Relaxed structures from a DFT study of a regular O atom near the interface of amorphous HfO2 on amorphous In2O3

They can include metastable forms and reference structures, such as a clean host or a free molecule. Learned potentials proposed many of the starting structures, and made any amorphous part.

A reaction's end (HHf40In52O158, charge +1), relaxed in r2SCAN:
251
Lattice="11 0 0 0 11 0 0 0 26.2338" pbc="T T T"
O 10.914 9.521 0.011
Hf 5.375 5.591 0.194
O 9.51 7.214 0.246
Hf 7.714 8.231 0.179
O 5.846 9.563 0.229
O 10.915 4.585 0.438
O 3.744 6.629 0.484
In 9.813 0.226 0.571
O 1.102 0.873 0.551
O 7.732 0.961 0.723
In 1.697 5.763 0.655
O 2.677 3.747 0.963
O 2.798 9.726 1.13
In 5.76 0.438 1.369
In 0.758 2.913 1.396
In 4.353 8.386 1.452
O 3.807 1.35 1.608
O 8.685 9.444 1.634
In 8.103 2.986 1.817
O 6.507 7.493 1.773
O 9.932 1.946 1.861
In 10.662 8.405 1.917
O 5.347 4.894 2.049
O 1.395 7.293 2.157
O 6.082 2.431 2.308
In 2.131 0.189 2.457
In 4.06 3.219 2.642
O 0.966 4.79 2.898
O 8.216 4.796 2.876
O 0.179 10.244 3.126
H 6.458 2.361 3.204
O 5.741 10.322 3.192
O 1.363 1.978 3.279
In 7.456 9.063 3.268
In 6.479 5.962 3.412
O 4.166 7.562 3.415
In 10.085 5.38 3.58
O 9.803 7.493 3.672
In 2.297 6.462 3.829
In 10.174 1.32 3.863
O 8.019 1.97 3.929
O 3.413 4.487 4.22
O 2.69 10.561 4.502
O 4.535 1.969 4.559
O 10.274 3.345 4.601
O 7.01 7.565 4.585
In 1.435 3.606 4.668
In 6.387 0.707 4.791
In 4.17 8.981 4.946
O 8.011 10.29 4.926
In 0.797 9.653 5.113
O 6.441 4.902 5.371
O 2.191 8.041 5.35
In 8.286 3.521 5.498
O 9.217 5.485 5.643
O 1.177 5.582 5.562
In 8.889 7.537 5.639
O 10.652 0.502 5.702
In 4.785 3.681 5.772
In 3.221 0.881 6.094
O 5.075 10.585 6.173
O 6.823 2.222 6.304
O 1.836 2.538 6.399
O 10.364 8.862 6.485
O 4.588 7.857 6.717
In 8.995 10.512 6.72
In 2.615 6.699 7.035
In 10.706 4.995 7.076
In 6.031 6.282 7.134
O 4.186 5.152 7.198
O 7.566 7.845 7.222
O 4.234 2.312 7.414
O 9.654 3.11 7.39
In 0.331 1.576 7.531
O 1.885 10.88 7.546
In 6.003 1.355 7.973
In 5.715 9.271 7.96
O 1.581 5.013 8.12
O 7.384 10.714 8.096
O 10.136 0.083 8.421
O 10.095 6.498 8.369
In 2.979 3.587 8.519
O 7.287 5.096 8.579
O 1.709 7.675 8.619
In 0.34 9.208 8.608
O 4.69 10.924 9.015
In 8.251 7.136 9.128
O 5.946 7.567 9.155
O 1.522 2.14 9.336
In 8.698 3.458 9.327
In 2.642 0.304 9.58
O 6.611 2.352 9.681
O 9.533 8.846 9.716
In 0.747 6.026 9.755
O 10.483 4.306 9.9
In 8.608 10.782 10.021
O 4.045 4.189 10.156
In 6.041 4.467 10.194
O 1.339 9.951 10.435
O 9.323 1.782 10.62
O 6.659 9.969 10.832
In 5.55 0.759 10.927
In 0.355 2.861 11.079
O 7.917 7.275 11.22
In 5.682 7.961 11.208
O 3.57 1.098 11.334
O 7.863 4.253 11.277
O 3.569 7.405 11.269
O 1.661 4.726 11.509
O 0.458 7.141 11.465
O 5.739 5.852 11.765
In 9.685 8.25 11.836
In 1.997 8.587 11.878
In 3.653 5.392 11.965
O 9.029 10.27 12.077
In 8.276 2.569 12.415
O 6.739 1.159 12.526
O 0.959 1.588 12.734
O 10.231 3.675 12.845
In 7.692 5.814 12.768
In 3.035 2.215 13.041
In 0.234 5.498 12.967
O 4.442 3.683 13.111
O 5.832 8.669 13.208
O 0.214 9.044 13.3
In 7.207 10.232 13.259
In 10.493 10.989 13.334
O 9.51 6.776 13.427
O 3.125 9.068 13.562
O 9.276 1.575 14.009
O 7.213 3.516 14.141
O 1.59 3.953 14.216
O 3.988 6.08 14.17
O 3.658 1.003 14.6
Hf 0.124 2.663 14.602
O 6.721 6.037 14.587
O 0.794 6.451 14.75
Hf 4.528 8.096 14.735
O 8.749 9.296 14.69
Hf 5.394 4.335 14.797
In 2.251 10.425 14.84
O 0.512 0.553 15.134
Hf 10.453 8.035 15.138
O 6.906 0.366 15.154
Hf 2.437 5.52 15.532
Hf 7.943 2.229 15.599
O 9.69 3.667 15.632
O 1.21 8.83 15.741
O 3.592 3.86 15.921
O 6.178 8.439 15.858
O 3.871 9.76 16.096
Hf 4.934 0.634 16.194
O 5.908 2.626 16.236
O 9.248 6.56 16.279
O 3.354 7.19 16.345
Hf 7.16 6.85 16.445
Hf 8.09 10.096 16.493
O 9.144 0.857 16.58
O 0.894 2.46 16.598
O 5.702 5.374 16.704
O 10.064 9.411 16.906
Hf 9.409 4.758 17.283
Hf 0.098 0.763 17.388
O 1.753 5.074 17.379
Hf 2.292 8.532 17.406
O 8.048 3.253 17.456
O 6.255 10.732 17.478
O 3.67 1.187 17.621
Hf 2.577 3.129 17.637
O 7.842 8.382 17.773
O 1.55 10.426 17.868
Hf 6.25 4.005 17.994
O 7.659 5.631 18.244
O 0.674 7.503 18.154
O 4.409 3.458 18.543
O 10.619 4.465 18.787
Hf 9.923 8.632 18.801
O 8.483 10.394 18.811
O 1.504 1.676 18.946
O 10.091 1.563 19.02
Hf 6.573 9.68 19.118
O 3.166 9.03 19.247
Hf 2.929 0.157 19.367
Hf 1.223 5.837 19.376
O 5.836 7.844 19.412
O 2.136 3.895 19.632
O 3.174 6.251 19.607
O 9.095 7.176 19.89
O 4.967 10.742 19.883
Hf 0.249 2.933 20.113
O 6.141 4.489 20.077
Hf 7.158 6.416 20.208
O 10.518 9.893 20.239
Hf 8.946 0.612 20.406
Hf 4.089 3.688 20.504
O 7.208 1.806 20.561
Hf 4.04 7.652 20.56
O 0.552 7.414 20.688
O 3.669 1.716 20.777
O 7.181 10.252 21.048
O 0.3 4.923 21.181
O 1.946 10.749 21.212
O 9.593 2.498 21.309
O 8.429 5.152 21.306
Hf 5.62 0.788 21.503
O 5.508 6.639 21.578
Hf 0.869 9.1 21.737
Hf 7.454 3.492 21.796
Hf 9.907 6.549 21.827
O 1.091 2.47 21.99
O 3.208 4.736 21.977
O 7.816 7.628 21.956
O 5.38 2.866 22.129
O 2.811 8.018 22.113
O 9.341 0.129 22.348
O 10.028 8.543 22.637
O 4.276 10.921 22.708
Hf 2.49 1.068 22.805
Hf 8.057 9.568 22.859
Hf 1.32 4.462 23.013
Hf 10.253 1.787 23.248
O 6.501 4.748 23.24
O 0.552 6.429 23.277
O 8.231 2.734 23.442
Hf 6.609 6.763 23.408
O 6.794 0.312 23.495
Hf 4.459 4.393 23.583
O 6.213 8.799 23.685
O 0.834 0.588 23.813
O 3.005 2.828 23.805
O 1.179 9.024 23.837
O 9.06 6.344 23.871
O 10.753 3.66 23.994
O 4.665 6.389 24.124
Hf 2.669 7.311 24.085
O 2.516 5.242 24.474
Hf 5.061 10.313 24.521
Hf 10.477 7.906 24.681
O 3.168 0.442 24.847
O 8.625 9.102 24.799
O 3.551 8.938 24.93
O 9.372 1.116 24.985
Hf 7.445 1.765 25.026
In 9.416 4.8 25.253
O 4.939 3.894 25.514
O 6.882 6.598 25.522
Hf 1.808 10.12 25.549
O 5.495 1.167 25.551
O 1.26 7.37 25.621
In 3.53 2.253 25.861
O 7.888 3.607 26.038

A reaction's end (HHf40In52O158, charge +1), relaxed in r2SCAN:
251
Lattice="11 0 0 0 11 0 0 0 26.2338" pbc="T T T"
O 10.907 9.537 0.031
Hf 7.732 8.182 0.192
Hf 5.566 5.53 0.295
O 9.548 7.186 0.257
O 5.898 9.499 0.267
O 0.01 4.614 0.412
In 9.893 0.296 0.636
O 1.112 0.876 0.609
In 1.827 5.747 0.567
O 3.904 6.497 0.609
O 7.78 0.97 0.729
O 2.762 3.701 1.008
O 2.845 9.697 1.132
In 5.84 0.372 1.415
In 0.8 2.959 1.421
In 4.391 8.342 1.505
O 3.918 1.311 1.635
O 6.512 7.201 1.682
O 8.641 9.356 1.69
In 7.946 3.005 1.815
O 9.905 2.06 1.926
In 10.692 8.338 1.902
O 5.695 4.506 2.035
O 1.475 7.265 2.096
In 2.191 0.161 2.461
In 4.236 3.078 2.725
O 6.362 1.936 2.856
O 1.032 4.754 2.918
O 8.273 4.618 3.112
O 0.186 10.239 3.056
O 5.549 10.074 3.161
O 1.459 1.977 3.278
In 7.425 9.072 3.323
O 4.233 7.447 3.442
In 6.502 5.856 3.463
H 7.724 1.782 3.68
In 10.172 5.317 3.674
In 2.332 6.423 3.788
O 10.01 7.45 3.76
In 10.444 1.411 3.895
O 3.546 4.489 4.184
O 8.427 1.81 4.366
O 7.14 7.483 4.523
O 2.629 10.52 4.511
O 4.276 1.934 4.647
In 6.088 0.709 4.718
In 1.603 3.604 4.694
O 10.459 3.396 4.78
In 4.129 8.95 4.917
In 0.727 9.54 5.019
O 7.719 10.312 4.977
O 2.175 8.009 5.304
O 6.425 4.921 5.433
In 8.278 3.553 5.588
O 1.272 5.559 5.58
O 10.704 0.433 5.697
O 9.233 5.457 5.695
In 8.92 7.484 5.691
In 4.795 3.637 5.84
In 3.101 0.818 6.172
O 6.627 2.282 6.202
O 4.952 10.57 6.193
O 1.788 2.521 6.461
O 10.301 8.885 6.466
In 8.937 10.563 6.622
O 4.566 7.837 6.697
In 2.604 6.684 7.025
In 10.748 4.904 7.057
O 4.165 5.12 7.241
In 5.992 6.272 7.179
O 7.531 7.825 7.214
O 9.574 3.072 7.418
O 4.167 2.266 7.475
In 0.281 1.556 7.561
O 1.822 10.852 7.644
In 5.97 1.345 7.946
In 5.688 9.267 7.942
O 7.345 10.725 8.049
O 1.567 4.999 8.147
O 10.07 6.455 8.305
O 10.052 0.081 8.382
In 2.953 3.57 8.567
O 7.264 5.088 8.6
O 1.669 7.679 8.585
In 0.333 9.249 8.581
O 4.667 10.905 9.034
In 8.252 7.127 9.108
O 5.913 7.569 9.148
O 1.483 2.131 9.369
In 8.671 3.454 9.357
In 2.625 0.306 9.634
O 6.6 2.343 9.654
In 0.695 6.05 9.729
O 9.534 8.834 9.698
O 10.455 4.315 9.911
In 8.589 10.771 9.998
O 4.029 4.167 10.197
In 6.02 4.457 10.21
O 1.302 9.953 10.459
O 9.312 1.775 10.633
O 6.667 9.966 10.814
In 5.55 0.754 10.913
In 0.34 2.877 11.092
O 7.915 7.268 11.2
In 5.675 7.965 11.199
O 7.836 4.239 11.297
O 3.557 7.413 11.271
O 3.576 1.102 11.358
O 1.647 4.728 11.518
O 0.444 7.14 11.459
O 5.728 5.863 11.766
In 9.676 8.255 11.823
In 1.983 8.586 11.884
In 3.638 5.404 11.973
O 9.024 10.272 12.069
In 8.266 2.559 12.429
O 6.723 1.155 12.525
O 0.958 1.597 12.74
In 7.682 5.822 12.763
O 10.221 3.679 12.858
In 3.035 2.235 13.049
In 0.223 5.505 12.965
O 4.445 3.698 13.123
O 5.83 8.675 13.201
In 10.499 -0.001 13.314
O 0.202 9.047 13.299
In 7.209 10.237 13.263
O 9.499 6.785 13.422
O 3.122 9.081 13.561
O 9.273 1.572 14.017
O 7.21 3.516 14.153
O 1.594 3.954 14.223
O 3.983 6.093 14.171
O 3.657 1.024 14.612
Hf 0.124 2.667 14.606
O 6.721 6.044 14.589
O 0.791 6.458 14.745
Hf 4.525 8.106 14.731
O 8.74 9.299 14.695
Hf 5.397 4.345 14.805
In 2.251 10.445 14.834
O 0.506 0.561 15.133
Hf 10.451 8.046 15.133
O 6.905 0.376 15.161
Hf 2.434 5.529 15.53
Hf 7.944 2.239 15.611
O 9.693 3.67 15.641
O 1.208 8.846 15.73
O 3.596 3.876 15.931
O 6.173 8.448 15.858
O 3.868 9.773 16.094
Hf 4.938 0.643 16.198
O 5.91 2.635 16.251
O 9.251 6.565 16.278
O 3.351 7.2 16.342
Hf 7.162 6.863 16.446
Hf 8.095 10.106 16.494
O 9.145 0.868 16.591
O 0.903 2.467 16.603
O 5.708 5.387 16.712
O 10.07 9.424 16.905
Hf 9.416 4.768 17.288
Hf 0.098 0.779 17.394
O 1.749 5.082 17.38
Hf 2.291 8.552 17.39
O 8.053 3.265 17.466
O 6.26 10.742 17.488
O 3.681 1.2 17.634
Hf 2.584 3.145 17.646
O 7.856 8.398 17.768
O 1.547 10.445 17.871
Hf 6.255 4.017 17.999
O 0.678 7.516 18.144
O 7.668 5.644 18.246
O 4.413 3.476 18.556
O 10.623 4.479 18.799
Hf 9.935 8.646 18.801
O 8.497 10.407 18.823
O 10.099 1.58 19.033
O 1.514 1.696 18.957
Hf 6.59 9.695 19.125
O 3.175 9.058 19.221
Hf 2.937 0.177 19.369
Hf 1.228 5.852 19.372
O 5.854 7.856 19.382
O 2.146 3.915 19.644
O 3.177 6.272 19.591
O 9.098 7.201 19.898
O 4.975 10.737 19.909
Hf 0.26 2.949 20.126
O 6.157 4.493 20.085
Hf 7.175 6.425 20.203
O 10.532 9.915 20.239
Hf 8.963 0.622 20.422
Hf 4.103 3.704 20.52
Hf 4.052 7.684 20.517
O 7.224 1.816 20.584
O 0.553 7.432 20.672
O 3.698 1.73 20.779
O 7.199 10.264 21.064
O 0.312 4.934 21.198
O 1.962 10.778 21.223
O 9.612 2.505 21.329
O 8.451 5.161 21.297
Hf 5.632 0.803 21.512
O 5.511 6.666 21.532
Hf 0.88 9.123 21.723
Hf 7.467 3.512 21.808
Hf 9.932 6.555 21.829
O 1.116 2.486 22.003
O 3.22 4.751 21.999
O 7.829 7.629 21.975
O 5.395 2.878 22.148
O 2.824 8.075 22.063
O 9.362 0.138 22.369
O 10.047 8.551 22.638
Hf 2.502 1.083 22.835
O 4.3 10.961 22.751
Hf 8.08 9.571 22.87
Hf 1.348 4.47 23.025
O 6.503 4.787 23.216
O 0.654 6.473 23.247
Hf 10.277 1.802 23.265
Hf 6.546 6.807 23.374
O 6.831 0.327 23.53
O 8.247 2.767 23.468
Hf 4.479 4.409 23.613
O 6.207 8.838 23.662
O 0.852 0.618 23.842
O 3.031 2.837 23.828
O 1.193 9.063 23.819
O 9.196 6.334 23.88
O 10.779 3.673 24.002
O 4.62 6.437 24.032
Hf 2.669 7.33 24.012
O 2.522 5.256 24.527
Hf 5.069 10.316 24.549
Hf 10.508 7.911 24.677
O 8.625 9.053 24.804
O 3.177 0.442 24.9
O 3.569 8.929 24.917
O 9.406 1.141 25.016
Hf 7.474 1.751 25.021
In 9.461 4.805 25.283
O 6.917 6.583 25.439
O 5.001 3.905 25.514
O 5.535 1.144 25.601
O 1.326 7.436 25.616
Hf 1.828 10.083 25.569
In 3.591 2.258 25.891
O 7.865 3.664 26.062

A reaction's end (HHf40In52O158, charge +1), relaxed in r2SCAN:
251
Lattice="11 0 0 0 11 0 0 0 26.2338" pbc="T T T"
O 10.909 9.518 0.015
Hf 5.537 5.539 0.239
O 9.531 7.182 0.247
Hf 7.73 8.206 0.18
O 5.861 9.52 0.245
O 1.095 0.862 0.55
O 10.983 4.619 0.464
In 9.845 0.254 0.611
In 1.802 5.748 0.58
O 3.873 6.512 0.554
O 7.733 0.926 0.762
O 2.735 3.712 0.967
O 2.828 9.685 1.106
In 5.741 0.39 1.388
In 0.786 2.93 1.414
In 4.374 8.331 1.451
O 3.791 1.305 1.624
O 8.688 9.391 1.645
O 6.521 7.322 1.694
O 9.938 1.993 1.879
In 10.7 8.346 1.889
In 7.956 2.862 2.021
O 5.614 4.691 2.033
O 1.473 7.274 2.098
In 2.087 0.136 2.403
In 4.226 3.18 2.572
O 6.098 2.081 2.681
O 1.095 4.774 2.927
O 8.267 4.683 3.087
O 0.21 10.197 3.091
O 5.65 10.178 3.207
O 1.405 1.953 3.278
In 7.485 9.103 3.285
In 6.529 5.945 3.433
O 4.23 7.488 3.417
In 10.19 5.331 3.594
O 9.949 7.439 3.69
In 2.33 6.477 3.808
In 10.325 1.397 3.9
H 3.82 1.13 4.061
O 8.292 1.944 4.074
O 3.58 4.375 4.205
In 6.447 0.874 4.538
O 7.114 7.57 4.541
O 2.731 10.596 4.501
O 4.305 1.778 4.602
O 10.451 3.41 4.716
In 1.593 3.576 4.689
In 4.25 9.027 4.874
O 7.947 10.349 4.911
In 0.82 9.622 5.069
O 2.24 8.072 5.309
In 8.314 3.59 5.442
O 6.442 5.011 5.401
O 1.339 5.57 5.57
In 8.948 7.516 5.637
O 10.723 0.459 5.704
O 9.281 5.492 5.665
In 4.827 3.731 5.823
O 6.626 2.389 6.103
O 5.128 10.656 6.171
In 3.204 0.761 6.316
O 1.842 2.479 6.447
O 10.385 8.858 6.463
O 4.621 7.906 6.66
In 9.009 10.505 6.665
In 2.65 6.722 7.019
In 10.761 4.944 7.05
In 6.043 6.343 7.144
O 7.607 7.891 7.204
O 4.208 5.192 7.252
O 4.24 2.356 7.397
O 9.61 3.091 7.38
In 0.3 1.579 7.552
O 1.853 10.81 7.643
In 6.036 1.368 7.824
In 5.742 9.321 7.913
O 1.59 4.993 8.124
O 7.413 10.771 8.054
O 10.112 6.464 8.342
O 10.125 0.07 8.399
In 2.975 3.573 8.55
O 7.296 5.139 8.574
O 1.717 7.659 8.603
In 0.359 9.205 8.596
O 4.677 10.982 8.944
In 8.282 7.146 9.103
O 5.941 7.613 9.113
In 8.697 3.471 9.32
O 1.524 2.117 9.357
O 6.628 2.384 9.549
In 2.633 0.282 9.647
In 0.743 6.015 9.746
O 9.548 8.846 9.703
O 10.497 4.28 9.897
In 8.632 10.794 10.004
O 4.053 4.128 10.195
In 6.037 4.489 10.156
O 1.325 9.921 10.448
O 9.314 1.792 10.613
In 5.589 0.818 10.805
O 6.651 9.994 10.784
In 0.352 2.844 11.103
O 7.91 7.287 11.195
In 5.667 7.976 11.167
O 3.621 1.054 11.338
O 7.841 4.26 11.268
O 3.556 7.407 11.257
O 1.661 4.735 11.514
O 0.438 7.131 11.459
O 5.728 5.87 11.734
In 9.677 8.26 11.825
In 1.978 8.572 11.891
In 3.649 5.397 11.966
O 8.999 10.276 12.068
In 8.279 2.587 12.411
O 6.71 1.209 12.464
O 1.009 1.64 12.774
O 10.216 3.686 12.846
In 7.669 5.837 12.752
In 3.07 2.194 13.001
In 0.227 5.507 12.973
O 4.427 3.697 13.127
O 5.824 8.671 13.174
In 7.134 10.277 13.191
O 0.208 9.021 13.306
O 9.489 6.786 13.428
O 3.127 9.064 13.561
In 10.29 10.86 13.578
O 9.258 1.605 14.018
O 7.201 3.515 14.152
O 3.984 6.098 14.171
O 1.546 4.032 14.25
O 3.661 1.014 14.598
Hf 0.142 2.67 14.577
O 6.702 6.044 14.584
O 8.804 9.401 14.644
Hf 4.536 8.109 14.728
Hf 5.388 4.34 14.805
O 0.791 6.482 14.759
In 2.247 10.446 14.805
O 6.89 0.374 15.13
O 0.508 0.563 15.16
Hf 10.461 8.016 15.15
Hf 2.436 5.536 15.534
Hf 7.939 2.24 15.61
O 9.686 3.656 15.641
O 1.203 8.867 15.733
O 6.23 8.47 15.813
O 3.585 3.875 15.928
O 3.872 9.773 16.082
Hf 4.927 0.645 16.192
O 5.902 2.632 16.25
O 9.222 6.551 16.27
O 3.361 7.217 16.344
Hf 7.149 6.85 16.452
Hf 8.068 10.09 16.484
O 9.138 0.842 16.577
O 0.902 2.479 16.594
O 5.696 5.379 16.714
O 10.028 9.357 16.888
Hf 9.405 4.752 17.283
Hf 0.099 0.804 17.401
O 1.752 5.091 17.385
Hf 2.285 8.559 17.389
O 8.044 3.252 17.471
O 6.254 10.744 17.477
O 3.66 1.195 17.623
Hf 2.574 3.151 17.646
O 7.822 8.386 17.776
O 1.518 10.444 17.885
Hf 6.246 4.007 18.004
O 0.674 7.515 18.137
O 7.656 5.632 18.247
O 4.404 3.464 18.556
O 10.617 4.477 18.792
Hf 9.919 8.637 18.802
O 8.487 10.4 18.811
O 10.08 1.588 19.035
O 1.497 1.702 18.952
Hf 6.575 9.696 19.123
O 3.173 9.059 19.218
Hf 2.927 0.179 19.368
Hf 1.22 5.85 19.37
O 5.841 7.858 19.394
O 2.133 3.914 19.647
O 3.17 6.268 19.593
O 9.088 7.185 19.892
O 4.968 10.754 19.895
Hf 0.242 2.953 20.134
O 6.14 4.491 20.084
Hf 7.16 6.418 20.203
O 10.509 9.908 20.241
Hf 8.948 0.617 20.419
Hf 4.088 3.702 20.52
Hf 4.04 7.679 20.522
O 7.213 1.815 20.584
O 0.539 7.425 20.667
O 3.67 1.73 20.784
O 7.189 10.26 21.055
O 0.292 4.926 21.198
O 1.939 10.768 21.208
O 9.588 2.507 21.342
O 8.429 5.155 21.303
Hf 5.623 0.799 21.519
O 5.498 6.656 21.541
Hf 0.862 9.112 21.719
Hf 7.462 3.498 21.825
Hf 9.915 6.544 21.832
O 1.091 2.484 22.004
O 3.204 4.747 21.999
O 7.819 7.624 21.97
O 5.38 2.874 22.145
O 2.81 8.06 22.064
O 9.342 0.137 22.364
O 10.032 8.538 22.633
O 4.275 10.934 22.72
Hf 2.48 1.07 22.813
Hf 8.062 9.575 22.87
Hf 1.324 4.458 23.033
O 6.491 4.773 23.231
O 0.633 6.459 23.246
Hf 10.245 1.798 23.281
Hf 6.553 6.793 23.374
O 6.798 0.327 23.519
O 8.225 2.771 23.501
Hf 4.462 4.396 23.607
O 6.203 8.823 23.666
O 0.827 0.602 23.822
O 3.007 2.828 23.815
O 1.181 9.043 23.808
O 9.174 6.307 23.886
O 10.766 3.664 24.034
Hf 2.664 7.314 24.015
O 4.628 6.414 24.057
O 2.512 5.242 24.518
Hf 5.061 10.316 24.525
Hf 10.493 7.888 24.67
O 8.629 9.065 24.793
O 3.16 0.425 24.857
O 3.56 8.918 24.9
O 9.364 1.121 25.015
Hf 7.449 1.789 25.091
In 9.419 4.785 25.336
O 6.927 6.591 25.447
O 4.981 3.885 25.515
Hf 1.812 10.074 25.539
O 5.495 1.154 25.582
O 1.309 7.415 25.608
In 3.537 2.235 25.858
O 7.875 3.607 26.175

A reaction's end (HHf40In52O158, charge +1), relaxed in r2SCAN:
251
Lattice="11 0 0 0 11 0 0 0 26.2338" pbc="T T T"
O 10.917 9.53 0.018
Hf 5.486 5.566 0.187
Hf 7.733 8.233 0.185
O 5.869 9.544 0.239
O 9.533 7.202 0.253
O 1.107 0.875 0.548
O 10.974 4.628 0.469
In 9.845 0.26 0.615
In 1.779 5.769 0.62
O 3.844 6.551 0.569
O 7.732 0.94 0.769
O 2.731 3.733 0.955
O 2.838 9.704 1.11
In 5.74 0.416 1.389
In 0.788 2.936 1.407
In 4.388 8.358 1.471
O 3.791 1.331 1.633
O 6.525 7.407 1.735
O 8.695 9.416 1.651
O 9.942 2 1.875
In 10.688 8.369 1.901
In 7.961 2.875 2.014
O 5.611 4.742 1.994
O 1.458 7.306 2.12
In 2.091 0.147 2.41
In 4.236 3.229 2.54
O 6.093 2.119 2.681
O 1.101 4.798 2.92
O 8.268 4.699 3.069
O 0.205 10.22 3.097
O 5.648 10.204 3.202
O 1.408 1.966 3.275
In 7.464 9.098 3.279
In 6.535 5.957 3.421
O 4.221 7.505 3.431
In 10.189 5.342 3.59
O 9.934 7.448 3.691
In 2.325 6.498 3.821
In 10.326 1.4 3.896
H 3.84 1.21 4.017
O 8.292 1.953 4.065
O 3.584 4.377 4.194
In 6.455 0.88 4.535
O 2.72 10.598 4.505
O 4.329 1.776 4.636
O 7.103 7.572 4.554
O 10.451 3.419 4.701
In 1.595 3.586 4.684
In 4.241 9.033 4.894
O 7.946 10.349 4.907
In 0.817 9.634 5.078
O 2.232 8.081 5.329
In 8.318 3.592 5.444
O 6.447 5.004 5.389
O 1.344 5.574 5.572
In 8.942 7.523 5.637
O 10.717 0.471 5.706
O 9.284 5.497 5.663
In 4.832 3.724 5.813
O 6.639 2.382 6.11
O 5.125 10.64 6.182
In 3.204 0.763 6.308
O 1.844 2.486 6.444
O 10.379 8.865 6.465
O 4.617 7.896 6.671
In 9.005 10.513 6.664
In 2.656 6.723 7.03
In 10.763 4.952 7.051
In 6.047 6.337 7.136
O 4.212 5.184 7.244
O 7.604 7.888 7.209
O 4.243 2.352 7.396
O 9.615 3.097 7.377
In 0.303 1.583 7.553
O 1.853 10.814 7.64
In 6.036 1.365 7.829
In 5.742 9.315 7.92
O 1.594 4.998 8.126
O 7.413 10.768 8.059
O 10.112 6.465 8.347
O 10.126 0.074 8.399
In 2.979 3.575 8.544
O 7.298 5.137 8.573
O 1.716 7.662 8.61
In 0.358 9.208 8.597
O 4.68 10.98 8.952
In 8.28 7.146 9.107
O 5.944 7.609 9.121
In 8.7 3.471 9.32
O 1.528 2.12 9.357
In 2.636 0.284 9.646
O 6.63 2.383 9.554
In 0.744 6.016 9.75
O 9.549 8.847 9.707
O 10.499 4.28 9.898
In 8.634 10.794 10.005
O 4.054 4.133 10.191
In 6.039 4.489 10.157
O 1.328 9.924 10.45
O 9.316 1.793 10.615
In 5.591 0.816 10.811
O 6.654 9.993 10.792
In 0.356 2.844 11.104
O 7.913 7.286 11.199
In 5.67 7.974 11.173
O 3.622 1.055 11.341
O 7.844 4.26 11.269
O 3.559 7.406 11.262
O 1.662 4.734 11.518
O 0.441 7.131 11.464
O 5.73 5.867 11.739
In 9.68 8.261 11.829
In 1.982 8.573 11.893
In 3.651 5.395 11.967
O 9.005 10.277 12.07
In 8.282 2.587 12.413
O 6.714 1.208 12.469
O 1.008 1.637 12.777
O 10.219 3.685 12.849
In 7.672 5.836 12.755
In 3.071 2.19 13.006
In 0.23 5.507 12.977
O 4.427 3.695 13.13
O 5.827 8.671 13.18
In 7.14 10.276 13.194
O 0.213 9.023 13.311
O 9.492 6.786 13.431
O 3.129 9.06 13.566
In 10.3 10.864 13.574
O 9.261 1.604 14.021
O 7.203 3.514 14.155
O 3.987 6.095 14.176
O 1.548 4.029 14.255
O 3.662 1.01 14.603
Hf 0.143 2.669 14.581
O 6.705 6.043 14.587
O 8.807 9.4 14.646
Hf 4.539 8.107 14.733
Hf 5.391 4.339 14.807
O 0.794 6.481 14.763
In 2.249 10.44 14.812
O 6.893 0.372 15.134
O 0.511 0.561 15.165
Hf 10.464 8.016 15.153
Hf 2.439 5.535 15.538
Hf 7.941 2.238 15.613
O 9.688 3.656 15.645
O 1.206 8.862 15.742
O 6.234 8.467 15.817
O 3.587 3.873 15.931
O 3.875 9.77 16.088
Hf 4.93 0.644 16.196
O 5.905 2.631 16.253
O 9.226 6.551 16.275
O 3.365 7.214 16.35
Hf 7.153 6.847 16.454
Hf 8.07 10.088 16.486
O 9.141 0.841 16.581
O 0.903 2.477 16.599
O 5.7 5.377 16.716
O 10.03 9.354 16.891
Hf 9.409 4.751 17.288
Hf 0.103 0.8 17.404
O 1.757 5.09 17.391
Hf 2.29 8.554 17.398
O 8.047 3.251 17.475
O 6.257 10.741 17.479
O 3.662 1.193 17.626
Hf 2.577 3.148 17.647
O 7.821 8.383 17.783
O 1.524 10.44 17.89
Hf 6.249 4.006 18.008
O 0.678 7.514 18.15
O 7.659 5.631 18.252
O 4.407 3.462 18.558
O 10.621 4.475 18.797
Hf 9.918 8.634 18.805
O 8.489 10.398 18.813
O 10.083 1.585 19.037
O 1.499 1.698 18.956
Hf 6.576 9.693 19.126
O 3.175 9.05 19.233
Hf 2.93 0.175 19.372
Hf 1.224 5.848 19.378
O 5.843 7.855 19.414
O 2.135 3.91 19.649
O 3.177 6.26 19.606
O 9.097 7.176 19.895
O 4.971 10.756 19.894
Hf 0.245 2.95 20.137
O 6.141 4.494 20.088
Hf 7.163 6.417 20.21
O 10.511 9.901 20.246
Hf 8.949 0.617 20.419
Hf 4.089 3.701 20.519
Hf 4.045 7.67 20.542
O 7.214 1.814 20.583
O 0.549 7.419 20.683
O 3.67 1.728 20.789
O 7.19 10.26 21.056
O 0.297 4.925 21.202
O 1.942 10.763 21.212
O 9.589 2.508 21.341
O 8.43 5.155 21.314
Hf 5.624 0.798 21.519
O 5.504 6.651 21.572
Hf 0.866 9.109 21.728
Hf 7.466 3.494 21.825
Hf 9.917 6.545 21.838
O 1.091 2.48 22.007
O 3.209 4.749 21.999
O 7.825 7.629 21.967
O 5.383 2.875 22.144
O 2.816 8.044 22.086
O 9.345 0.137 22.364
O 10.036 8.539 22.64
O 4.278 10.928 22.718
Hf 2.484 1.067 22.812
Hf 8.063 9.578 22.871
Hf 1.325 4.458 23.038
O 6.503 4.762 23.246
Hf 10.248 1.794 23.282
O 0.607 6.448 23.269
Hf 6.594 6.78 23.392
O 6.798 0.322 23.517
O 8.229 2.76 23.496
Hf 4.468 4.392 23.598
O 6.215 8.811 23.679
O 0.831 0.597 23.824
O 3.006 2.829 23.813
O 1.187 9.036 23.818
O 9.135 6.317 23.888
O 10.766 3.663 24.038
Hf 2.674 7.312 24.04
O 4.665 6.395 24.124
O 2.522 5.246 24.508
Hf 5.07 10.316 24.526
Hf 10.494 7.895 24.679
O 8.637 9.081 24.797
O 3.167 0.427 24.854
O 3.567 8.92 24.908
O 9.366 1.116 25.016
Hf 7.452 1.792 25.092
In 9.418 4.788 25.331
O 4.974 3.878 25.51
O 6.936 6.601 25.481
Hf 1.818 10.082 25.542
O 5.495 1.161 25.578
O 1.308 7.414 25.617
In 3.528 2.236 25.856
O 7.889 3.598 26.164
